Relaxed structures from a DFT study of these cases:
- Hf on In's site with added H near the interface of amorphous HfO2 on amorphous In2O3
- Hf on In's site near the interface of amorphous HfO2 on amorphous In2O3

They can include metastable forms and reference structures, such as a clean host or a free molecule. Learned potentials proposed many of the starting structures, and made any amorphous part.

A periodic cell (HHf41In51O158, charge +2), relaxed in r2SCAN:
251
Lattice="11 0 0 0 11 0 0 0 26.2338" pbc="T T T"
O 10.877 9.498 0.006
Hf 7.722 8.14 0.218
Hf 5.622 5.453 0.33
O 9.531 7.155 0.269
O 5.832 9.457 0.269
O 10.99 4.584 0.41
In 1.822 5.69 0.543
O 3.922 6.416 0.515
In 9.832 0.24 0.634
O 1.064 0.838 0.569
O 7.727 0.888 0.747
O 2.723 3.678 0.994
O 2.778 9.677 1.111
In 5.73 0.332 1.396
In 0.762 2.916 1.405
In 4.287 8.275 1.361
O 3.786 1.269 1.594
O 6.551 7.153 1.643
O 8.67 9.354 1.667
O 9.91 1.997 1.893
In 10.738 8.322 1.88
In 7.925 2.85 2.037
O 5.601 4.589 2.113
O 1.528 7.236 2.062
In 2.125 0.154 2.445
O 6.101 2.007 2.653
In 4.196 3.063 2.692
O 1.001 4.746 2.902
O 0.207 10.18 3.061
O 8.227 4.662 3.164
O 1.372 1.953 3.292
In 7.517 9.174 3.344
O 5.645 10.163 3.252
O 4.29 7.474 3.358
In 6.438 5.974 3.457
In 10.156 5.359 3.616
O 10.027 7.474 3.741
In 2.38 6.422 3.761
In 10.31 1.431 3.92
O 8.267 1.93 4.076
O 3.507 4.511 4.165
O 7.157 7.583 4.533
O 2.693 10.547 4.499
In 6.348 0.934 4.564
O 4.342 1.993 4.651
In 1.584 3.598 4.651
O 10.427 3.431 4.808
In 4.252 9.04 4.799
In 0.799 9.557 5.009
O 7.884 10.385 4.993
O 2.26 8.029 5.255
In 8.244 3.635 5.354
O 6.377 5.026 5.406
O 1.288 5.585 5.555
O 10.758 0.463 5.697
O 9.211 5.507 5.69
In 8.952 7.536 5.667
In 4.783 3.705 5.811
In 3.207 0.864 6.125
O 6.705 2.416 6.19
O 5.123 10.714 6.171
O 1.859 2.558 6.44
O 10.382 8.885 6.48
O 4.648 7.917 6.59
In 9.039 10.577 6.658
In 10.772 4.887 6.954
In 2.619 6.72 6.967
In 6.017 6.327 7.116
O 4.178 5.196 7.243
O 7.564 7.874 7.256
In 0.359 1.589 7.541
O 4.23 2.331 7.484
O 9.708 3.075 7.492
O 1.913 10.895 7.631
In 6.034 1.363 7.835
In 5.757 9.336 7.79
O 1.559 4.996 8.129
O 7.443 10.761 8.1
O 10.144 6.439 8.253
O 10.169 0.075 8.41
In 2.988 3.62 8.533
O 7.286 5.189 8.625
O 1.753 7.692 8.591
In 0.43 9.271 8.563
O 4.748 10.93 9.005
In 8.373 7.103 9.061
O 5.777 7.666 9.111
In 8.735 3.487 9.333
O 1.536 2.177 9.383
In 2.694 0.35 9.602
O 6.657 2.366 9.58
In 0.726 6.067 9.69
O 9.597 8.81 9.696
In 8.675 10.791 9.966
O 10.405 4.446 10.1
O 4.043 4.247 10.191
In 6.034 4.428 10.161
O 1.367 9.993 10.455
O 9.367 1.8 10.629
In 5.63 0.76 10.811
O 6.657 9.87 10.845
Hf 5.754 7.953 11.042
In 0.381 2.912 11.076
O 7.834 7.331 11.172
O 7.803 4.241 11.295
O 3.737 7.566 11.326
O 3.663 1.077 11.351
O 0.52 7.174 11.437
O 1.707 4.769 11.53
O 5.756 5.971 11.69
In 9.711 8.257 11.795
In 2.017 8.626 11.873
In 3.671 5.443 11.988
O 9.061 10.28 12.025
O 6.77 1.164 12.438
In 8.314 2.575 12.417
O 1.011 1.621 12.71
In 7.712 5.783 12.748
O 10.236 3.678 12.877
In 0.24 5.508 12.926
In 3.098 2.217 13.02
H 4.784 9.417 12.991
O 4.471 3.727 13.102
O 5.634 8.925 13.134
In 10.58 0.035 13.219
O 9.499 6.779 13.332
O 0.207 9.058 13.287
In 7.304 10.332 13.28
O 3.16 9.145 13.558
O 9.283 1.535 13.99
O 7.215 3.489 14.148
O 1.595 3.948 14.22
O 3.922 6.114 14.169
O 6.7 6.022 14.528
O 3.693 0.999 14.594
Hf 0.13 2.658 14.604
O 0.764 6.453 14.726
O 8.682 9.259 14.66
Hf 5.404 4.318 14.817
Hf 4.39 8.07 14.923
In 2.243 10.467 14.886
O 6.912 0.382 15.143
O 0.5 0.559 15.1
Hf 10.453 8.053 15.125
Hf 2.387 5.473 15.525
Hf 7.959 2.232 15.61
O 9.688 3.635 15.644
O 1.227 8.824 15.718
O 6.131 8.39 15.769
O 3.595 3.865 15.926
O 3.831 9.753 16.142
Hf 4.935 0.666 16.219
O 5.908 2.619 16.244
O 9.235 6.532 16.221
Hf 7.176 6.841 16.418
O 3.304 7.162 16.404
Hf 8.095 10.099 16.488
O 9.153 0.85 16.585
O 0.906 2.454 16.591
O 5.716 5.375 16.683
O 10.039 9.35 16.861
Hf 9.406 4.753 17.287
Hf 0.089 0.803 17.42
O 1.698 5.052 17.362
O 8.041 3.25 17.464
Hf 2.218 8.531 17.456
O 6.25 10.716 17.453
O 3.652 1.192 17.624
Hf 2.568 3.14 17.672
O 7.802 8.383 17.71
O 1.497 10.428 17.881
Hf 6.251 4.016 18.009
O 0.618 7.485 18.134
O 7.661 5.641 18.222
O 4.405 3.468 18.549
O 10.595 4.458 18.799
Hf 9.901 8.635 18.811
O 8.485 10.379 18.796
O 10.077 1.57 19.043
O 1.494 1.695 18.95
Hf 6.564 9.682 19.121
O 3.158 9.074 19.22
Hf 2.923 0.172 19.396
Hf 1.19 5.831 19.391
O 5.832 7.853 19.364
O 3.119 6.322 19.529
O 2.134 3.911 19.641
O 9.041 7.218 19.892
O 4.972 10.741 19.895
O 6.145 4.477 20.072
Hf 0.234 2.937 20.151
Hf 7.143 6.411 20.22
O 10.499 9.903 20.238
Hf 8.939 0.598 20.432
Hf 4.104 3.669 20.531
Hf 4.024 7.677 20.513
O 7.21 1.8 20.589
O 0.501 7.416 20.654
O 3.668 1.708 20.78
O 7.197 10.238 21.045
O 0.286 4.908 21.189
O 1.922 10.762 21.209
O 9.58 2.483 21.349
O 8.438 5.134 21.275
Hf 5.635 0.778 21.541
O 5.478 6.654 21.496
Hf 0.848 9.1 21.73
Hf 7.462 3.49 21.834
Hf 9.899 6.531 21.848
O 1.093 2.467 21.995
O 3.203 4.726 21.973
O 7.802 7.585 21.993
O 2.782 8.069 22.039
O 5.381 2.852 22.141
O 9.332 0.117 22.373
O 10.015 8.523 22.636
O 4.258 10.922 22.723
Hf 2.474 1.064 22.828
Hf 8.052 9.554 22.885
Hf 1.325 4.441 23.027
O 6.464 4.788 23.188
O 0.655 6.455 23.21
Hf 10.234 1.779 23.295
Hf 6.483 6.807 23.38
O 6.787 0.329 23.504
O 8.215 2.786 23.524
Hf 4.446 4.402 23.616
O 6.163 8.839 23.626
O 0.817 0.594 23.832
O 2.998 2.824 23.811
O 1.161 9.038 23.815
O 9.22 6.275 23.895
O 4.559 6.44 23.948
O 10.764 3.648 24.009
Hf 2.628 7.313 24.002
O 2.506 5.227 24.512
Hf 5.031 10.303 24.53
Hf 10.479 7.869 24.684
O 8.586 9.008 24.796
O 3.146 0.43 24.862
O 3.532 8.909 24.922
O 9.355 1.119 25.025
Hf 7.431 1.773 25.103
In 9.408 4.742 25.323
O 6.897 6.563 25.409
O 4.999 3.867 25.501
O 5.493 1.113 25.586
O 1.288 7.376 25.606
Hf 1.78 10.095 25.552
In 3.552 2.239 25.875
O 7.825 3.621 26.202

A periodic cell (HHf41In51O158, charge +4), relaxed in r2SCAN:
251
Lattice="11 0 0 0 11 0 0 0 26.2338" pbc="T T T"
O 7.788 3.707 0.02
O 10.874 9.499 0.024
Hf 7.723 8.108 0.249
Hf 5.817 5.324 0.343
O 9.561 7.131 0.257
O 5.827 9.37 0.37
O 0.016 4.57 0.477
In 1.903 5.618 0.468
O 4.061 6.256 0.479
In 9.816 0.234 0.642
O 1.064 0.838 0.588
O 7.732 0.901 0.768
O 2.757 3.63 1.004
O 2.735 9.696 1.104
In 4.109 8.174 1.196
In 0.797 2.881 1.415
In 5.766 0.251 1.468
O 3.841 1.234 1.649
O 6.783 6.922 1.63
O 8.685 9.327 1.709
In 10.832 8.272 1.846
O 9.935 1.967 1.943
O 1.674 7.201 1.991
In 7.942 2.787 2.083
O 5.712 4.443 2.135
In 2.166 0.145 2.472
O 6.174 1.887 2.769
In 4.287 2.987 2.765
O 1.103 4.727 2.958
O 0.291 10.125 3.085
O 8.332 4.552 3.218
O 4.345 7.419 3.227
O 1.428 1.93 3.315
In 6.575 5.859 3.439
In 7.567 9.121 3.4
O 5.714 10.133 3.414
In 10.231 5.29 3.619
In 2.471 6.344 3.716
O 10.173 7.42 3.729
In 10.389 1.406 3.951
O 8.351 1.838 4.209
O 3.618 4.44 4.221
O 7.262 7.477 4.556
O 2.799 10.512 4.562
In 6.44 0.882 4.703
In 1.69 3.553 4.686
In 4.289 8.943 4.675
O 4.427 1.916 4.766
O 10.533 3.401 4.867
In 0.909 9.506 5.001
O 7.925 10.239 5.141
O 2.358 7.951 5.238
O 6.463 4.918 5.375
In 8.358 3.568 5.452
O 1.425 5.535 5.609
In 9.113 7.542 5.624
O 10.881 0.442 5.725
O 9.291 5.503 5.704
In 4.888 3.607 5.91
In 3.32 0.786 6.237
O 6.79 2.391 6.332
O 5.286 10.799 6.449
O 2.001 2.55 6.498
O 4.797 7.877 6.461
O 10.531 8.871 6.511
In 9.17 10.567 6.704
In 6.192 6.312 6.927
In 10.869 4.9 6.954
In 2.75 6.649 6.966
O 7.708 7.934 7.233
O 4.342 5.13 7.331
In 0.441 1.629 7.526
O 9.786 3.107 7.516
In 6.019 9.212 7.615
O 4.29 2.199 7.667
O 2.068 10.873 7.763
In 6.151 1.333 8.029
O 1.655 4.989 8.185
O 10.323 6.532 8.218
O 7.6 10.775 8.258
O 10.34 0.091 8.405
O 7.569 5.25 8.434
In 3.022 3.555 8.546
In 0.589 9.241 8.556
O 1.984 7.658 8.669
O 5.808 7.228 9.012
In 8.524 7.152 9.015
In 8.704 3.57 9.312
O 1.488 2.217 9.4
O 6.654 2.72 9.524
O 4.893 0.144 9.568
O 5.266 9.725 9.578
In 0.757 6.028 9.724
O 9.697 8.873 9.695
In 2.682 0.433 9.767
In 6.042 4.984 9.819
H 3.019 7.653 9.948
In 8.93 10.962 9.956
O 4.25 4.027 10.235
O 10.33 4.523 10.189
O 1.386 9.989 10.455
O 9.356 1.929 10.633
O 3.426 7.591 10.878
Hf 5.556 8.03 10.887
O 7.673 7.511 11.002
In 0.32 2.894 11.101
In 5.277 2.225 11.196
O 7.572 4.421 11.328
O 0.412 7.169 11.437
O 3.402 1.439 11.452
O 1.662 4.764 11.48
O 5.495 6.129 11.612
In 9.581 8.312 11.771
In 3.611 5.253 11.968
In 1.83 8.659 11.953
O 8.789 10.296 11.96
O 6.768 1.222 12.159
In 8.251 2.741 12.418
In 7.464 5.996 12.707
O 5.74 8.888 12.714
O 0.768 1.575 12.775
O 10.151 3.722 12.892
In 0.076 5.549 12.865
O 4.535 3.546 13.007
O 0.098 9.075 13.242
In 2.8 2.319 13.261
O 9.312 6.846 13.279
In 7.031 10.426 13.258
O 3.099 9.031 13.51
In 10.218 10.934 13.481
O 3.724 6.069 13.947
O 9.136 1.624 14.006
O 7.156 3.556 14.194
O 1.539 3.898 14.152
O 6.313 6.178 14.424
O 3.586 0.985 14.607
Hf 0.005 2.649 14.609
Hf 4.493 8.018 14.618
O 8.786 9.493 14.581
O 0.613 6.389 14.71
Hf 5.336 4.286 14.829
In 2.178 10.426 14.806
O 6.814 0.426 15.096
Hf 10.355 8.043 15.144
O 0.422 0.548 15.156
Hf 2.317 5.514 15.463
O 6.228 8.553 15.463
Hf 7.88 2.245 15.66
O 9.596 3.65 15.669
O 1.142 8.822 15.672
O 3.524 3.871 15.818
O 9.032 6.524 16.115
O 3.815 9.733 16.058
Hf 4.862 0.622 16.221
O 5.839 2.633 16.246
O 3.359 7.185 16.177
Hf 7.047 6.912 16.388
Hf 8.023 10.076 16.471
O 9.103 0.829 16.58
O 0.863 2.504 16.561
O 5.683 5.359 16.64
O 9.872 9.119 16.882
Hf 9.297 4.794 17.293
O 1.747 5.09 17.334
Hf 2.301 8.565 17.331
Hf 0.062 0.86 17.427
O 7.988 3.253 17.514
O 6.252 10.819 17.468
O 3.581 1.18 17.61
O 7.467 8.425 17.622
Hf 2.526 3.151 17.657
O 1.369 10.381 17.887
Hf 6.205 4.036 18.024
O 0.718 7.484 18.054
O 7.583 5.687 18.213
O 4.356 3.484 18.517
O 10.574 4.514 18.735
O 8.524 10.3 18.803
O 1.45 1.711 18.925
Hf 10.099 8.661 18.923
O 10.021 1.621 19.033
O 3.157 9.087 19.134
Hf 6.558 9.713 19.12
Hf 1.2 5.861 19.332
Hf 2.887 0.177 19.398
O 5.79 7.909 19.408
O 3.129 6.313 19.538
O 2.093 3.926 19.609
O 8.983 7.331 19.835
O 4.936 10.757 19.898
Hf 0.185 2.986 20.137
O 6.098 4.506 20.064
Hf 7.108 6.457 20.218
O 10.535 10.021 20.316
Hf 8.921 0.607 20.438
Hf 4.073 3.699 20.515
O 0.422 7.532 20.536
Hf 3.999 7.714 20.495
O 7.192 1.828 20.593
O 3.645 1.732 20.762
O 0.259 4.965 21.144
O 7.183 10.273 21.053
O 8.425 5.171 21.23
O 1.942 10.779 21.218
O 9.559 2.518 21.356
Hf 5.609 0.81 21.525
O 5.441 6.68 21.476
Hf 7.446 3.526 21.832
Hf 9.871 6.573 21.833
Hf 0.851 9.142 21.765
O 1.071 2.508 21.976
O 3.174 4.732 21.962
O 7.788 7.595 22.005
O 2.752 8.126 22.017
O 5.357 2.884 22.125
O 9.29 0.165 22.398
O 10.001 8.556 22.635
O 4.257 10.962 22.745
Hf 2.465 1.112 22.829
Hf 8.04 9.585 22.91
Hf 1.303 4.476 22.991
O 0.7 6.524 23.11
O 6.444 4.83 23.16
Hf 10.21 1.825 23.305
Hf 6.411 6.851 23.363
O 8.182 2.817 23.534
O 6.779 0.361 23.551
Hf 4.429 4.414 23.608
O 6.143 8.88 23.628
O 0.804 0.632 23.83
O 3.002 2.839 23.813
O 1.155 9.074 23.838
O 9.3 6.276 23.887
O 4.497 6.471 23.88
O 10.758 3.694 24.015
Hf 2.6 7.334 23.977
O 2.482 5.233 24.499
Hf 5.019 10.327 24.539
Hf 10.472 7.887 24.681
O 8.584 9.01 24.813
O 3.144 0.456 24.868
O 3.521 8.904 24.977
O 9.345 1.182 25.056
Hf 7.408 1.798 25.112
O 5.068 3.809 25.449
In 9.44 4.789 25.383
O 6.89 6.587 25.36
O 1.272 7.332 25.589
Hf 1.755 10.156 25.55
O 5.503 1.061 25.661
In 3.607 2.234 25.895

A periodic cell (HHf41In51O158, charge +4), relaxed in r2SCAN:
251
Lattice="11 0 0 0 11 0 0 0 26.2338" pbc="T T T"
O 7.771 3.705 0.018
O 10.856 9.507 0.026
Hf 5.81 5.334 0.346
O 9.55 7.153 0.28
Hf 7.704 8.115 0.272
O 5.811 9.37 0.363
O 10.998 4.575 0.452
In 1.887 5.617 0.478
O 4.048 6.257 0.467
O 1.042 0.852 0.582
In 9.795 0.236 0.658
O 7.713 0.909 0.769
O 2.742 3.634 0.997
O 2.718 9.718 1.099
In 4.07 8.178 1.179
In 0.772 2.895 1.402
In 5.756 0.254 1.47
O 3.835 1.244 1.638
O 6.78 6.899 1.619
O 8.662 9.352 1.729
O 9.909 1.984 1.941
In 10.825 8.278 1.854
O 1.691 7.23 1.977
In 7.92 2.8 2.077
O 5.699 4.457 2.136
In 2.154 0.165 2.466
In 4.261 3.013 2.744
O 6.162 1.907 2.768
O 1.062 4.75 2.925
O 0.267 10.147 3.068
O 8.296 4.54 3.246
O 4.358 7.42 3.204
O 1.42 1.958 3.291
O 5.716 10.155 3.405
In 6.527 5.897 3.452
In 7.588 9.18 3.454
In 10.202 5.315 3.63
In 2.459 6.354 3.701
O 10.198 7.444 3.749
In 10.393 1.435 3.942
O 3.583 4.485 4.181
O 8.345 1.771 4.252
O 7.311 7.493 4.535
O 2.782 10.524 4.533
In 4.268 8.954 4.636
In 6.387 0.926 4.705
O 4.374 1.974 4.727
In 1.663 3.584 4.662
O 10.501 3.413 4.845
In 0.893 9.503 4.977
O 2.36 7.961 5.203
O 7.775 10.182 5.308
In 8.317 3.587 5.419
O 6.42 4.971 5.378
O 1.374 5.558 5.58
O 10.918 0.474 5.704
O 9.274 5.499 5.696
In 9.111 7.537 5.674
In 4.842 3.647 5.884
In 3.284 0.832 6.201
O 6.745 2.454 6.316
O 4.853 7.947 6.414
O 5.254 10.923 6.376
O 1.994 2.586 6.459
O 10.493 8.92 6.479
In 9.207 10.672 6.668
In 10.854 4.893 6.947
In 2.7 6.673 6.946
In 6.136 6.316 6.979
O 4.265 5.155 7.269
O 7.679 7.889 7.28
In 6.162 9.348 7.357
O 9.825 3.102 7.542
In 0.49 1.665 7.556
O 4.265 2.231 7.674
O 2.066 10.926 7.735
In 6.13 1.39 8.035
O 1.644 4.985 8.172
O 10.301 6.525 8.183
O 7.627 10.868 8.215
O 10.359 0.132 8.395
O 7.619 5.24 8.449
In 0.599 9.307 8.534
In 3.064 3.621 8.589
O 1.885 7.696 8.559
O 5.681 6.981 9.029
In 8.547 7.149 9.041
In 8.771 3.614 9.337
O 5.237 9.585 9.312
O 1.563 2.235 9.421
O 4.926 0.018 9.472
O 6.666 2.739 9.539
In 2.767 0.434 9.728
In 0.805 6.112 9.672
O 9.71 8.908 9.666
In 8.934 0.006 9.932
In 6.104 4.952 9.864
O 10.404 4.586 10.223
O 4.276 4.063 10.28
O 1.43 10.03 10.437
O 9.436 1.956 10.621
Hf 5.428 7.949 10.733
O 7.675 7.58 10.993
In 0.389 2.934 11.095
In 5.315 2.281 11.237
O 3.538 7.474 11.229
O 7.693 4.411 11.305
O 0.452 7.188 11.406
O 3.494 1.378 11.464
O 1.726 4.749 11.549
O 5.635 6.116 11.701
In 9.65 8.346 11.732
In 1.925 8.65 11.868
O 8.894 10.33 11.944
O 6.871 1.229 12.031
In 3.66 5.382 12.006
O 5.689 9.371 12.321
In 8.324 2.731 12.414
In 7.572 6.031 12.632
H 4.805 9.65 12.649
O 0.811 1.579 12.778
In 0.127 5.561 12.825
O 10.19 3.728 12.924
O 4.524 3.571 13.008
In 2.827 2.316 13.239
O 0.188 9.082 13.224
In 7.191 10.547 13.234
O 9.393 6.901 13.262
In 10.354 10.954 13.413
O 3.194 9.198 13.459
O 9.177 1.563 14.01
O 7.062 3.21 14.137
O 3.813 6.043 14.11
O 1.564 3.852 14.196
O 6.744 5.734 14.475
O 3.636 0.988 14.617
Hf 0.007 2.648 14.632
O 8.798 9.467 14.587
O 0.678 6.383 14.688
Hf 5.39 4.195 14.816
Hf 4.154 8.016 14.839
In 2.184 10.472 14.826
O 6.839 0.346 15.122
Hf 10.382 8.014 15.123
O 6.033 8.186 15.083
O 0.446 0.558 15.182
Hf 2.314 5.407 15.513
Hf 7.896 2.211 15.684
O 9.563 3.636 15.665
O 1.181 8.828 15.668
O 3.528 3.796 15.876
O 9.093 6.523 16.132
O 3.77 9.709 16.154
Hf 4.871 0.655 16.262
O 5.84 2.599 16.293
Hf 7.039 6.825 16.259
O 3.219 7.108 16.376
Hf 8.108 10.095 16.488
O 9.152 0.84 16.617
O 0.844 2.514 16.598
O 5.618 5.359 16.624
O 9.873 9.06 16.893
Hf 9.294 4.799 17.299
O 1.698 5.031 17.367
O 7.237 8.478 17.386
Hf 2.218 8.565 17.426
Hf 0.065 0.875 17.468
O 7.967 3.266 17.517
O 6.29 10.91 17.487
O 3.533 1.136 17.625
Hf 2.525 3.123 17.692
Hf 6.182 4.052 18.015
O 1.262 10.335 18.001
O 0.68 7.438 18.08
O 7.561 5.7 18.171
O 4.36 3.435 18.549
O 10.542 4.499 18.769
O 8.524 10.226 18.785
O 1.44 1.7 18.964
Hf 10.126 8.666 18.953
O 10.003 1.604 19.058
Hf 6.533 9.711 19.083
O 3.146 9.094 19.183
Hf 2.877 0.173 19.449
Hf 1.185 5.828 19.359
O 5.792 7.91 19.415
O 3.105 6.322 19.546
O 2.091 3.912 19.642
O 8.933 7.363 19.78
O 4.939 10.76 19.898
O 6.098 4.507 20.061
Hf 0.166 2.975 20.161
Hf 7.101 6.455 20.204
O 10.501 10.022 20.374
Hf 8.907 0.58 20.455
Hf 4.079 3.681 20.539
Hf 3.997 7.701 20.515
O 7.186 1.818 20.606
O 0.387 7.528 20.552
O 3.628 1.715 20.796
O 7.186 10.257 21.032
O 0.251 4.955 21.164
O 8.426 5.171 21.22
O 1.921 10.769 21.248
O 9.544 2.503 21.371
Hf 5.617 0.793 21.543
O 5.441 6.667 21.477
Hf 7.446 3.522 21.831
Hf 0.836 9.131 21.794
Hf 9.856 6.568 21.858
O 1.058 2.497 21.993
O 3.172 4.73 21.97
O 7.791 7.582 22.005
O 2.737 8.111 22.027
O 5.357 2.876 22.131
O 9.263 0.165 22.419
O 9.986 8.549 22.659
O 4.244 10.946 22.747
Hf 2.461 1.107 22.843
Hf 8.027 9.573 22.914
Hf 1.3 4.467 23.003
O 0.686 6.516 23.119
O 6.44 4.827 23.16
Hf 10.201 1.815 23.318
Hf 6.409 6.846 23.365
O 6.761 0.358 23.535
O 8.175 2.824 23.543
Hf 4.425 4.417 23.618
O 6.125 8.878 23.607
O 0.795 0.623 23.846
O 2.992 2.842 23.818
O 9.284 6.27 23.898
O 4.491 6.471 23.88
O 1.143 9.067 23.854
O 10.748 3.686 24.015
Hf 2.588 7.328 23.991
O 2.477 5.232 24.505
Hf 5.006 10.315 24.544
Hf 10.454 7.887 24.705
O 8.557 9.007 24.819
O 3.137 0.457 24.867
O 3.506 8.899 24.989
O 9.329 1.181 25.066
Hf 7.391 1.798 25.113
In 9.419 4.768 25.368
O 6.882 6.597 25.359
O 5.066 3.803 25.452
O 1.253 7.322 25.595
Hf 1.732 10.174 25.552
O 5.494 1.053 25.653
In 3.601 2.236 25.895

A periodic cell (HHf41In51O158, charge +4), relaxed in r2SCAN:
251
Lattice="11 0 0 0 11 0 0 0 26.2338" pbc="T T T"
O 7.791 3.687 0.011
O 10.871 9.492 0.009
Hf 7.727 8.099 0.247
Hf 5.806 5.324 0.349
O 9.564 7.132 0.256
O 0.025 4.567 0.449
O 5.816 9.364 0.355
In 1.903 5.623 0.461
O 4.058 6.265 0.473
In 9.819 0.23 0.643
O 1.056 0.835 0.578
O 7.729 0.897 0.763
O 2.756 3.631 0.995
O 2.737 9.696 1.085
In 4.104 8.173 1.222
In 0.793 2.886 1.41
In 5.758 0.245 1.46
O 3.833 1.231 1.635
O 6.774 6.921 1.626
O 8.672 9.328 1.697
In 10.823 8.269 1.844
O 9.928 1.973 1.933
O 1.676 7.206 1.983
In 7.932 2.787 2.087
O 5.698 4.446 2.137
In 2.155 0.142 2.459
O 6.16 1.885 2.756
In 4.271 2.982 2.759
O 1.077 4.734 2.945
O 0.276 10.127 3.061
O 8.312 4.562 3.209
O 4.343 7.417 3.247
O 1.421 1.935 3.304
In 6.552 5.866 3.448
In 7.559 9.121 3.394
O 5.697 10.126 3.398
In 10.21 5.306 3.622
In 2.455 6.348 3.718
O 10.146 7.436 3.731
In 10.377 1.42 3.945
O 8.335 1.851 4.197
O 3.6 4.436 4.211
O 7.238 7.488 4.558
O 2.776 10.515 4.55
In 6.42 0.879 4.694
In 1.668 3.562 4.678
In 4.278 8.952 4.699
O 4.419 1.911 4.76
O 10.516 3.406 4.862
In 0.875 9.505 4.984
O 7.902 10.263 5.117
O 2.334 7.964 5.216
O 6.44 4.921 5.385
In 8.335 3.57 5.452
O 1.398 5.547 5.594
O 10.864 0.449 5.712
O 9.265 5.502 5.686
In 9.068 7.538 5.655
In 4.864 3.604 5.905
In 3.298 0.787 6.228
O 6.771 2.377 6.328
O 5.242 10.759 6.444
O 1.994 2.557 6.482
O 4.743 7.859 6.496
O 10.472 8.89 6.487
In 9.133 10.594 6.685
In 10.841 4.91 6.945
In 6.145 6.298 6.96
In 2.712 6.678 6.966
O 4.303 5.122 7.324
O 7.633 7.929 7.253
In 0.436 1.646 7.517
O 9.765 3.112 7.51
O 4.272 2.196 7.671
In 5.944 9.198 7.679
O 2.04 10.901 7.756
In 6.133 1.339 8.037
O 1.628 4.987 8.168
O 10.217 6.507 8.209
O 7.562 10.774 8.255
O 10.307 0.118 8.382
O 7.522 5.256 8.444
In 3.026 3.586 8.549
In 0.547 9.282 8.529
O 1.841 7.677 8.585
O 5.759 7.233 9.101
In 8.452 7.178 9.052
In 8.712 3.602 9.317
O 1.504 2.229 9.402
O 6.645 2.715 9.546
O 4.872 0.149 9.578
O 5.224 9.72 9.646
In 0.741 6.083 9.668
O 9.655 8.895 9.685
In 2.674 0.445 9.759
In 6.043 4.966 9.867
In 8.905 10.979 9.936
O 10.362 4.533 10.174
O 4.231 4.031 10.26
O 1.35 10.023 10.446
O 9.366 1.936 10.623
Hf 5.425 7.984 10.977
In 0.336 2.919 11.089
O 7.652 7.544 11.077
In 5.25 2.233 11.208
O 7.657 4.429 11.303
O 3.492 7.486 11.331
O 0.354 7.162 11.399
O 3.415 1.359 11.512
O 1.668 4.754 11.52
O 5.586 6.061 11.674
In 9.557 8.323 11.767
In 1.813 8.611 11.847
In 3.602 5.349 11.992
O 8.808 10.326 11.951
O 6.756 1.234 12.167
In 8.26 2.737 12.393
In 7.517 5.978 12.727
O 0.767 1.592 12.772
In 0.083 5.553 12.835
O 10.157 3.729 12.896
O 5.646 8.956 12.853
O 4.527 3.569 13.014
H 3.776 9.847 13.009
O 0.117 9.069 13.209
In 7.081 10.449 13.249
In 2.803 2.35 13.261
O 9.346 6.864 13.314
In 10.284 10.966 13.398
O 3.096 9.311 13.455
O 9.133 1.62 13.984
O 3.84 6.05 14.054
O 7.155 3.619 14.169
O 1.552 3.894 14.193
O 6.406 6.248 14.48
Hf 0.001 2.663 14.602
O 8.779 9.492 14.563
O 3.579 1.037 14.651
O 0.665 6.409 14.659
Hf 4.601 8.066 14.738
Hf 5.333 4.369 14.81
In 2.165 10.538 15.042
O 6.829 0.441 15.095
O 0.366 0.563 15.149
Hf 10.398 8.062 15.092
Hf 2.338 5.521 15.47
Hf 7.887 2.286 15.625
O 9.6 3.673 15.649
O 6.28 8.546 15.637
O 1.228 8.767 15.6
O 3.548 3.893 15.847
O 3.933 9.732 15.965
Hf 4.92 0.675 16.215
O 5.861 2.65 16.238
O 9.127 6.542 16.156
O 3.381 7.206 16.225
Hf 7.14 6.895 16.451
Hf 8.064 10.116 16.455
O 9.089 0.881 16.57
O 0.854 2.484 16.572
O 5.717 5.38 16.656
O 9.992 9.293 16.82
Hf 9.34 4.777 17.301
O 1.72 5.096 17.324
Hf 0.051 0.831 17.417
Hf 2.248 8.495 17.366
O 8.004 3.26 17.499
O 6.253 10.765 17.456
O 3.644 1.204 17.62
Hf 2.531 3.156 17.651
O 7.744 8.414 17.681
O 1.538 10.447 17.666
Hf 6.218 4.037 18.018
O 0.636 7.497 18.055
O 7.627 5.675 18.223
O 4.363 3.505 18.513
O 10.587 4.489 18.755
Hf 9.934 8.645 18.825
O 8.507 10.374 18.78
O 1.462 1.682 18.92
O 10.037 1.615 19.031
O 3.118 9.1 19.121
Hf 6.573 9.695 19.115
O 5.811 7.868 19.3
Hf 2.914 0.179 19.37
Hf 1.182 5.851 19.357
O 3.097 6.374 19.47
O 2.107 3.92 19.602
O 8.976 7.292 19.88
O 4.947 10.691 19.915
Hf 0.207 2.958 20.143
O 6.106 4.493 20.068
Hf 7.107 6.435 20.24
O 10.549 9.959 20.191
Hf 8.924 0.617 20.43
Hf 4.092 3.663 20.515
Hf 4.005 7.735 20.454
O 7.195 1.808 20.585
O 0.435 7.457 20.563
O 3.674 1.701 20.739
O 7.205 10.244 21.039
O 0.271 4.923 21.155
O 8.433 5.141 21.228
O 1.928 10.773 21.191
O 9.565 2.499 21.356
Hf 5.628 0.776 21.545
O 5.44 6.729 21.452
Hf 0.841 9.114 21.706
Hf 7.449 3.506 21.832
Hf 9.88 6.541 21.834
O 3.19 4.72 21.941
O 1.085 2.478 21.971
O 7.786 7.569 22.019
O 2.751 8.112 21.977
O 5.366 2.853 22.131
O 9.331 0.126 22.366
O 10.005 8.533 22.607
O 4.249 10.937 22.737
Hf 2.462 1.08 22.824
Hf 8.055 9.562 22.898
Hf 1.317 4.446 22.996
O 6.431 4.835 23.121
O 0.704 6.489 23.12
Hf 10.213 1.8 23.307
Hf 6.401 6.851 23.372
O 6.778 0.359 23.511
O 8.189 2.814 23.537
Hf 4.428 4.404 23.603
O 6.149 8.88 23.62
O 0.808 0.62 23.842
O 2.997 2.828 23.795
O 1.151 9.063 23.799
O 9.306 6.26 23.891
O 4.49 6.464 23.859
Hf 2.593 7.327 23.948
O 10.767 3.664 24.009
O 2.495 5.222 24.492
Hf 5.013 10.309 24.54
Hf 10.477 7.874 24.67
O 8.586 8.991 24.797
O 3.144 0.449 24.862
O 3.514 8.901 24.942
O 9.333 1.146 25.039
Hf 7.405 1.792 25.115
O 5.07 3.805 25.443
In 9.441 4.766 25.369
O 6.888 6.573 25.356
Hf 1.749 10.139 25.529
O 5.504 1.052 25.643
O 1.284 7.341 25.575
In 3.6 2.227 25.888
